Relaxed structures: MgS0.3125Se0.6875/Hg0.25Cd0.75S on InP(001)

Each layer is strained to the substrate's lattice, and an alloy is one quasirandom cell.

A superlattice of the two layers (Cd17Hg7Mg24S33Se15), relaxed in r2SCAN:
96
Lattice="8.3226 0 0 0 8.3226 0 0 0 34.9158" pbc="T T T"
Mg 0.005 4.173 0.72
Mg 4.158 4.161 0.753
Mg 0.058 8.306 0.792
Mg 4.105 8.32 0.824
Se 2.067 4.176 2.214
Se 6.257 4.176 2.217
S 2.067 8.306 2.218
Se 6.257 8.305 2.241
Mg 2.015 2.02 3.598
Mg 6.31 2.091 3.682
Mg 6.248 6.229 3.741
Mg 2.076 6.3 3.656
Se 4.135 2.087 5.041
S 0.028 6.237 5.05
S 4.135 6.236 5.04
S 0.029 2.085 5.054
Mg 0.073 4.165 6.414
Mg 0.008 8.319 6.374
Mg 4.156 8.261 6.426
Mg 4.093 4.223 6.466
S 2.07 4.171 7.871
Se 6.256 4.17 7.866
Se 2.068 8.313 7.887
Se 6.257 8.314 7.876
Mg 2.082 2.148 9.29
Mg 2.073 6.175 9.305
Mg 6.243 2.079 9.364
Mg 6.248 6.243 9.377
Se 0.027 2.078 10.831
Se 4.137 2.078 10.829
Se 0.025 6.243 10.831
Se 4.136 6.244 10.832
Mg 0.006 4.167 12.312
Mg 4.155 4.16 12.321
Mg 0.078 8.314 12.339
Mg 4.084 0.001 12.352
Se 2.075 4.175 13.809
Se 6.247 4.176 13.794
S 2.072 8.31 13.79
Se 6.25 8.309 13.754
Mg 2.018 2.013 15.191
Mg 6.306 2.067 15.234
Mg 2.084 6.31 15.249
Mg 6.237 6.257 15.292
S 0.011 2.086 16.592
Se 4.151 2.067 16.605
S 0.009 6.236 16.577
S 4.151 6.259 16.596
Cd 0.007 4.167 18.081
Cd 4.158 4.218 18.129
Hg 8.311 8.313 18.098
Cd 4.165 8.268 18.161
S 2.068 4.174 19.577
S 6.259 4.173 19.574
S 2.071 8.312 19.601
S 6.244 8.313 19.62
Hg 2.081 2.09 21.079
Cd 6.247 2.097 21.055
Hg 2.068 6.236 21.109
Cd 6.258 6.228 21.079
S 4.184 2.084 22.552
S 8.304 2.084 22.559
S 4.184 6.24 22.56
S 8.302 6.24 22.586
Cd 4.165 0.003 24.022
Cd 8.319 0.01 24.035
Cd 4.164 4.159 24.026
Cd 8.319 4.153 24.039
S 6.239 0 25.505
S 2.085 4.18 25.489
S 6.237 4.16 25.505
S 2.084 8.309 25.491
Hg 2.085 2.085 26.976
Cd 6.238 2.079 26.967
Cd 2.084 6.244 26.985
Cd 6.236 6.241 26.972
S 8.318 6.218 28.441
S 4.179 2.086 28.464
S 8.306 2.1 28.453
S 4.163 6.237 28.453
Cd 4.176 4.165 29.933
Cd 8.308 4.163 29.946
Cd 4.162 8.321 29.91
Hg 8.307 8.317 29.918
S 2.09 0.002 31.386
S 6.217 0.001 31.412
S 2.085 4.157 31.387
S 6.238 4.158 31.433
Hg 2.086 2.079 32.895
Cd 6.239 2.066 32.893
Hg 2.096 6.241 32.884
Cd 6.232 6.254 32.884
S 4.174 2.061 34.401
S 8.312 2.06 34.386
S 4.174 6.259 34.397
S 8.313 6.259 34.358
